Relaxed structures: I41/amd Sn(100) on P-6m2 NbN(10-10)

4 cells of Sn(100) on 9 of NbN(10-10), with [001] along [1-21-6]; the film is strained by +3.0% and −0.5% in the plane and −1.5% along its normal. The learned potential PET-MAD placed the film on the substrate, for up to three pairs of terminations. DFT then relaxed up to 6 Å on each side of the interface, with the rest of the substrate held and the rest of the film rigid, and the same atoms of each slab alone.

The interface (N45Nb45Sn32), relaxed in r2SCAN+rVV10:
122
Lattice="-5.7455 2.9481 0 -2.8728 -11.7922 0 0 0 35.84" pbc="T T F"
Nb -5.746 -8.846 7.042
Nb -2.873 -8.846 7.042
Nb -5.746 -5.898 7.042
Nb -2.873 -5.898 7.042
Nb -5.746 -2.95 7.042
Nb -2.873 -2.95 7.042
Nb -5.746 -0.002 7.042
Nb -2.873 -0.002 7.042
Nb 0 -0.002 7.042
N -4.311 -10.322 7.884
N -7.184 -7.373 7.884
N -4.311 -7.373 7.884
N -7.184 -4.425 7.884
N -4.311 -4.425 7.884
N -1.439 -4.425 7.884
N -4.311 -1.477 7.884
N -1.439 -1.477 7.884
N -4.311 1.471 7.884
Nb -2.874 -10.319 9.568
Nb -5.747 -7.371 9.568
Nb -2.874 -7.371 9.568
Nb -5.747 -4.423 9.568
Nb -2.874 -4.423 9.568
Nb -5.747 -1.475 9.568
Nb -2.874 -1.475 9.568
Nb -5.747 1.473 9.568
Nb -2.874 1.473 9.568
N -7.185 -8.845 10.429
N -4.312 -8.845 10.429
N -7.185 -5.897 10.429
N -4.312 -5.897 10.429
N -1.439 -5.897 10.429
N -4.312 -2.949 10.429
N -1.439 -2.949 10.429
N -4.312 -0.001 10.429
N -1.439 -0.001 10.429
Nb -5.745 -8.844 12.132
Nb -2.873 -8.844 12.132
Nb -5.745 -5.896 12.132
Nb -2.873 -5.896 12.132
Nb -5.745 -2.948 12.132
Nb -2.873 -2.948 12.132
Nb -5.745 0 12.132
Nb -2.873 0 12.132
Nb 0 0 12.132
N -4.309 -10.318 12.983
N -7.182 -7.37 12.983
N -4.309 -7.37 12.983
N -7.182 -4.422 12.983
N -4.309 -4.422 12.983
N -1.436 -4.422 12.983
N -4.309 -1.474 12.983
N -1.436 -1.474 12.983
N -4.309 1.474 12.983
Nb -2.875 -10.316 14.684
Nb -5.746 -7.367 14.683
Nb -2.873 -7.37 14.688
Nb -5.745 -4.422 14.688
Nb -2.872 -4.423 14.688
Nb -5.745 -1.477 14.683
Nb -2.87 -1.477 14.684
Nb -5.745 1.473 14.678
Nb -2.872 1.474 14.678
N -7.184 -8.84 15.522
N -4.31 -8.843 15.541
N -7.185 -5.897 15.544
N -4.31 -5.895 15.546
N -7.181 -2.95 15.547
N -1.435 -2.95 15.542
N -4.306 -2.948 15.544
N -4.307 -0.006 15.522
N -1.436 -0.001 15.537
Nb -5.766 -8.857 17.232
Nb -2.882 -8.854 17.244
Nb -5.752 -5.903 17.241
Nb -2.872 -5.897 17.244
Nb -5.738 -2.945 17.241
Nb -2.863 -2.942 17.244
Nb -5.724 0.01 17.233
Nb -2.879 0.014 17.232
Nb -5.738 2.934 17.232
N -4.308 1.473 17.846
N -4.331 -10.313 17.939
N -7.197 -7.383 17.927
N -4.315 -7.36 17.937
N -7.184 -4.438 17.937
N -4.306 -4.409 17.937
N -1.429 -4.434 17.938
N -4.293 -1.464 17.927
N -1.415 -1.482 17.94
Sn -4.891 -10.287 20.22
Sn -7.44 -7.825 20.246
Sn -4.41 -7.265 20.231
Sn -7.217 -4.653 20.247
Sn -1.325 -4.547 20.231
Sn -0.868 -1.511 20.211
Sn -4.261 -4.198 20.253
Sn -4.039 -1.063 20.256
Sn -3.766 -10.534 23.279
Sn -6.673 -9.075 23.253
Sn -1.954 -1.546 23.307
Sn -4.812 -0.053 23.292
Sn -2.01 -8.122 23.384
Sn -4.887 -6.689 23.382
Sn -3.652 -3.992 23.379
Sn -6.545 -2.47 23.383
Sn -4.828 -10.007 26.165
Sn -7.7 -8.533 26.165
Sn -3.684 -7.272 26.164
Sn -6.557 -5.798 26.164
Sn -1.955 -4.848 26.165
Sn -4.828 -3.374 26.165
Sn -0.811 -2.113 26.164
Sn -3.684 -0.639 26.164
Sn -3.537 -10.669 28.861
Sn -6.41 -9.195 28.861
Sn -2.124 -8.08 28.857
Sn -4.997 -6.606 28.857
Sn -3.537 -4.035 28.861
Sn -6.41 -2.562 28.861
Sn -2.124 -1.447 28.857
Sn -4.997 0.027 28.857

The strained slab of I41/amd Sn(100) alone (Sn32), relaxed in r2SCAN+rVV10:
32
Lattice="-5.7455 2.9481 0 -2.8728 -11.7922 0 0 0 21.6" pbc="T T F"
Sn -4.988 -9.938 6.695
Sn -7.862 -8.463 6.695
Sn -3.542 -7.362 6.691
Sn -6.413 -5.889 6.692
Sn -2.117 -4.778 6.696
Sn -4.991 -3.303 6.694
Sn -0.667 -2.205 6.691
Sn -3.54 -0.73 6.692
Sn -3.609 -10.644 9.404
Sn -6.481 -9.17 9.403
Sn -2.048 -8.127 9.399
Sn -4.921 -6.653 9.4
Sn -3.612 -4.009 9.403
Sn -6.483 -2.535 9.404
Sn -2.046 -1.495 9.4
Sn -4.92 -0.021 9.4
Sn -4.835 -10.018 12.248
Sn -7.708 -8.544 12.248
Sn -3.692 -7.283 12.248
Sn -6.564 -5.809 12.248
Sn -1.962 -4.859 12.248
Sn -4.835 -3.385 12.248
Sn -0.819 -2.124 12.248
Sn -3.692 -0.65 12.248
Sn -3.545 -10.68 14.944
Sn -6.417 -9.206 14.944
Sn -2.132 -8.091 14.94
Sn -5.004 -6.617 14.94
Sn -3.545 -4.046 14.944
Sn -6.417 -2.572 14.944
Sn -2.132 -1.458 14.94
Sn -5.004 0.016 14.94
